Relaxed point defects in Pb2TeO6 (P312)

Each is one defect in a periodic cell, named by the atoms that it adds and removes. Nearby atoms may have rearranged, and its site needn't be the most stable one. Unless it was free, the lattice is the bulk crystal's, which may come from another functional.

Te in place of one O atom (O35Pb12Te7, charge +5, atomic moments summing to 0.8 μB), loosely relaxed in r2SCAN:
54
Lattice="8.2379 4.7561 0 0 9.5123 0 0 0 10.5954" pbc="T T T"
Pb 2.707 5.153 0.02
Te 2.709 10.984 0.058
O 1.872 2.783 1.35
O 4.268 11.183 1.339
O 1.598 6.702 1.444
O 7.716 9.659 1.351
O 7.266 12.358 1.357
O 4.797 4.955 1.555
O 7.082 6.518 1.553
O 4.553 7.687 1.717
Pb 5.51 3.196 2.55
Te 8.231 11.135 2.517
Pb 8.203 7.998 2.643
Te 5.542 6.333 2.723
Pb 2.793 7.717 2.941
Te 2.723 11.069 3.072
O 0.797 4.986 3.597
O 6.617 11.141 3.571
O 6.256 4.855 3.728
O 0.795 7.752 3.665
O 3.774 2.864 3.837
O 6.438 7.648 3.841
O 4.005 6.337 3.936
O 1.121 1.936 3.98
O 3.395 9.534 3.985
Pb 8.06 4.677 5.347
Pb 5.643 9.444 5.321
Pb 2.756 4.772 5.4
O 2.073 9.573 6.66
O 1.779 2.883 6.78
O 1.576 6.428 6.765
O 7.553 9.621 6.777
O 4.314 11.362 6.775
O 7.309 12.371 6.812
O 4.658 7.627 6.894
O 4.697 4.856 7.015
O 7.078 6.319 6.961
Te 2.701 11.02 7.659
Pb 2.74 7.86 7.869
Pb 8.197 7.913 7.927
Te 8.236 11.061 7.893
Te 5.476 6.306 8.042
Pb 5.523 12.637 7.996
O 3.466 9.714 8.908
O 1.243 1.599 9.022
O 0.685 4.875 9.013
O 0.889 7.635 9.001
O 6.645 11.148 9.043
O 6.056 4.821 9.217
O 3.919 6.577 9.168
O 6.485 7.534 9.169
O 3.481 2.683 9.328
Pb 7.941 14.093 10.52
Pb 5.816 9.302 10.594

Te in place of one O atom (O35Pb12Te7, charge -3, atomic moments summing to 0.8 μB), loosely relaxed in r2SCAN:
54
Lattice="8.2379 4.7561 0 0 9.5123 0 0 0 10.5954" pbc="T T T"
Pb 2.66 4.734 0.042
Te 2.723 9.63 0.107
Pb 5.807 9.442 0.153
O 4.982 4.896 1.523
O 4.894 7.644 1.5
O 4.593 11.363 1.598
O 1.878 3.103 1.686
O 7.274 6.387 1.69
O 1.542 6.099 1.77
O 7.504 12.392 1.758
O 7.44 9.615 1.865
Pb 2.762 7.936 2.51
Te 5.585 6.347 2.661
Pb 0.084 3.126 2.847
Te 2.872 11.144 2.761
Pb 5.589 12.719 2.805
Te 0.036 6.272 2.913
O 3.953 6.464 3.666
O 3.654 3.004 3.833
O 6.229 4.936 3.844
O 1.213 1.657 3.908
O 6.431 7.608 3.869
O 3.607 9.705 3.878
O 0.997 7.521 3.988
O 6.675 11.25 3.981
O 0.591 4.828 4.082
Pb 5.399 9.389 5.312
Pb 2.7 4.979 5.368
Pb 0.078 9.466 5.36
O 4.197 11.399 6.523
O 1.621 3.055 6.592
O 4.907 4.879 6.61
O 1.997 9.815 6.724
O 7.08 6.448 6.772
O 4.575 7.565 6.768
O 7.302 12.358 6.82
O 7.37 9.652 6.919
O 1.45 6.315 7.024
Te 2.628 1.809 7.651
Pb 5.395 3.141 7.786
Te 5.453 6.271 7.836
Pb 8.112 7.939 7.928
Te 8.079 11.064 8.034
Pb 2.682 7.908 8.164
O 3.404 3.301 8.641
O 6.259 4.806 8.848
O 1.138 1.79 8.911
O 3.644 10.252 8.889
O 3.973 6.125 8.988
O 6.309 7.545 9.045
O 6.375 11.168 8.984
O 0.428 4.849 9.219
O 0.512 7.558 9.256
Pb 7.808 4.547 10.581

Te in place of one Pb atom (O36Pb11Te7, charge +2), loosely relaxed in r2SCAN:
54
Lattice="8.2379 4.7561 0 0 9.5123 0 0 0 10.5954" pbc="T T T"
O 4.935 4.982 1.471
O 4.206 11.293 1.476
O 7.343 12.265 1.476
O 1.617 2.957 1.57
O 1.617 6.378 1.591
O 7.246 6.636 1.566
O 4.659 7.725 1.599
O 7.626 9.435 1.568
O 1.964 9.684 1.593
Te 2.688 1.615 2.645
Te -0.001 3.171 2.642
Pb 5.494 3.173 2.591
Te 0.002 6.278 2.644
Te 5.554 6.372 2.644
Pb 2.748 7.933 2.701
O 0.996 1.886 3.723
O 3.581 2.97 3.694
O 0.618 4.674 3.723
O 6.267 4.926 3.702
O 6.626 7.711 3.725
O 6.624 11.126 3.696
O 4.038 6.537 3.815
O 0.899 7.508 3.816
O 3.305 9.74 3.821
Pb 2.799 4.757 5.397
Pb 5.474 9.555 5.401
Pb 8.215 14.224 5.398
O 1.867 2.914 6.834
O 4.799 4.897 6.833
O 1.585 6.444 6.825
O 7.091 6.432 6.834
O 4.61 7.653 6.827
O 2.049 9.668 6.825
O 7.526 9.663 6.836
O 4.341 11.208 6.838
O 7.342 12.415 6.834
Pb 0.003 3.167 7.945
Te 0.002 6.335 7.942
Te 5.499 6.338 7.941
Pb 2.747 7.924 7.916
Te 2.74 11.092 7.942
Pb 5.494 12.678 7.969
O 3.899 6.452 9.046
O 0.897 7.667 9.045
O 6.373 7.674 9.047
O 1.151 1.676 9.05
O 3.63 2.901 9.054
O 0.712 4.91 9.053
O 6.188 4.913 9.059
O 3.439 9.655 9.054
O 6.659 11.201 9.06
Pb 2.771 4.795 10.49
Pb 0.026 9.47 10.492
Pb 5.444 9.506 10.484
